Relaxed crystal structures

ScNiAsH (P4/nmm), relaxed in r2SCAN:
{"group": "P4/nmm", "origin": 2, "cell": {"a": 3.757, "c": 6.893}, "sites": [["Sc", "2c", 0.25, 0.25, 0.3504], ["Ni", "2a", 0.75, 0.25, 0], ["As", "2c", 0.25, 0.25, 0.7987], ["H", "2b", 0.75, 0.25, 0.5]]}

ScCoBC (P4/nmm), relaxed in r2SCAN:
{"group": "P4/nmm", "origin": 2, "cell": {"a": 3.333, "c": 7.709}, "sites": [["Sc", "2c", 0.25, 0.25, 0.6497], ["Co", "2a", 0.75, 0.25, 0], ["B", "2c", 0.25, 0.25, 0.1692], ["C", "2c", 0.25, 0.25, 0.3601]]}

LiScCu2Al4 (I4/mmm), relaxed in r2SCAN:
{"group": "I4/mmm", "cell": {"a": 4.048, "c": 14.89}, "sites": [["Sc", "2a", 0, 0, 0], ["Li", "2b", 0, 0, 0.5], ["Al", "8g", 0, 0.5, 0.143], ["Cu", "4e", 0, 0, 0.2445]]}

ScNiAsH (P-6m2), relaxed in r2SCAN:
{"group": "P-6m2", "cell": {"a": 3.957, "c": 3.606}, "sites": [["Sc", "1a", 0, 0, 0], ["Ni", "1d", "1/3", "2/3", 0.5], ["As", "1f", "2/3", "1/3", 0.5], ["H", "1c", "1/3", "2/3", 0]]}

ScNiPH (P-6m2), relaxed in r2SCAN:
{"group": "P-6m2", "cell": {"a": 3.814, "c": 3.584}, "sites": [["Sc", "1a", 0, 0, 0], ["Ni", "1d", "1/3", "2/3", 0.5], ["P", "1f", "2/3", "1/3", 0.5], ["H", "1c", "1/3", "2/3", 0]]}

ScCoCuAl5 (I4mm), relaxed in PBEsol:
{"group": "I4mm", "cell": {"a": 3.975, "c": 14.749}, "sites": [["Sc", "2a", 0, 0, 0], ["Al", "2a", 0, 0, 0.4961], ["Al", "4b", 0, 0.5, 0.1426], ["Al", "4b", 0, 0.5, 0.3509], ["Co", "2a", 0, 0, 0.2351], ["Cu", "2a", 0, 0, 0.7534]]}

ScNi2GaAl4 (I4/mmm), relaxed in r2SCAN:
{"group": "I4/mmm", "cell": {"a": 3.974, "c": 14.674}, "sites": [["Sc", "2a", 0, 0, 0], ["Ga", "2b", 0, 0, 0.5], ["Al", "8g", 0, 0.5, 0.1488], ["Ni", "4e", 0, 0, 0.2391]]}

ScCuSiH (P-6m2), relaxed in PBEsol:
{"group": "P-6m2", "cell": {"a": 3.981, "c": 3.499}, "sites": [["Sc", "1a", 0, 0, 0], ["Cu", "1d", "1/3", "2/3", 0.5], ["Si", "1f", "2/3", "1/3", 0.5], ["H", "1c", "1/3", "2/3", 0]]}
